Relaxed structures: In0.4375Ga0.5625As0.9375Sb0.0625/Al0.6875Ga0.3125As0.25Sb0.75 on InP(001)

Each layer is strained to the substrate's lattice, and an alloy is one quasirandom cell.

A superlattice of the two layers (Al18As30Ga18In12Sb18), relaxed in r2SCAN:
96
Lattice="8.3226 0 0 0 8.3226 0 0 0 36.0232" pbc="T T T"
In 0.031 4.282 0.708
In 0.031 8.189 0.709
Ga 4.122 4.229 0.777
In 4.132 8.282 0.823
As 6.153 4.275 2.175
As 2.164 4.281 2.252
As 6.275 8.205 2.307
As 2.047 8.198 2.376
In 2.081 2.114 3.737
In 6.243 2.118 3.694
Ga 6.209 6.198 3.716
Ga 2.114 6.2 3.789
As 8.295 6.13 5.087
As 4.192 6.234 5.181
As 4.174 2.071 5.286
As 8.311 2.182 5.279
Ga 4.182 4.168 6.587
Ga 8.298 4.212 6.632
Ga 4.187 8.301 6.602
In 8.295 8.264 6.647
As 2.104 4.238 7.932
As 6.213 4.158 8.018
As 2.211 8.239 8.041
As 6.109 0.014 8.128
Ga 2.221 6.2 9.392
Ga 6.116 6.21 9.397
In 2.11 2.115 9.502
Ga 6.19 2.125 9.498
Sb 0.004 6.248 10.769
As 8.209 2.082 10.913
As 4.174 6.132 10.893
As 4.257 2.196 11.035
In 4.193 8.277 12.426
In 8.282 0.032 12.526
In 8.286 4.136 12.516
Ga 4.195 4.216 12.458
As 2.192 4.241 13.904
As 6.128 4.256 14.009
As 2.107 8.248 13.996
As 6.207 8.237 14.097
In 2.143 2.11 15.431
Ga 2.099 6.22 15.38
In 6.186 2.107 15.537
Ga 6.218 6.224 15.498
As 0.048 6.217 16.809
As 4.106 6.235 16.862
As 0.049 2.101 16.988
As 4.114 2.092 17.131
Al 0.112 8.282 18.221
Al 0.097 4.202 18.277
Al 4.053 4.238 18.348
Al 4.044 8.25 18.32
Sb 6.274 8.262 19.733
As 2.049 4.211 19.777
Sb 6.263 4.22 19.805
As 2.043 8.275 19.755
Al 2.066 2.08 21.077
Ga 2.01 6.245 21.23
Al 6.246 2.049 21.274
Al 6.38 6.276 21.431
Sb 0.055 2.062 22.776
Sb 4.101 2.052 22.77
As 0.084 6.27 22.812
Sb 4.129 6.267 22.802
Ga 0.03 4.25 24.23
Ga 4.148 4.155 24.31
Al 0.113 8.232 24.32
Ga 4.053 0.001 24.404
Sb 6.269 4.178 25.844
As 2.056 8.309 25.838
Sb 2.065 4.169 25.851
Sb 6.255 8.304 25.855
Al 2.064 1.965 27.301
Al 2.075 6.353 27.315
Al 6.256 2.078 27.448
Ga 6.241 6.242 27.462
Sb 0.059 2.049 28.987
Sb 4.102 2.061 28.974
Sb 0.05 6.27 28.985
Sb 4.105 6.26 28.969
Al 0.132 4.156 30.547
Al 0.098 0.002 30.628
Al 4.025 4.173 30.561
Al 4.053 8.309 30.605
Sb 6.25 4.168 32.006
As 2.069 4.171 32.062
As 2.085 8.315 32.094
Sb 6.227 8.318 32.099
Al 2.1 2.095 33.448
Ga 2.034 6.232 33.502
Al 6.208 2.114 33.636
Al 6.349 6.212 33.653
As 0.062 6.234 34.986
Sb 0.048 2.076 35.079
Sb 4.141 6.178 35.081
Sb 4.099 2.169 35.188
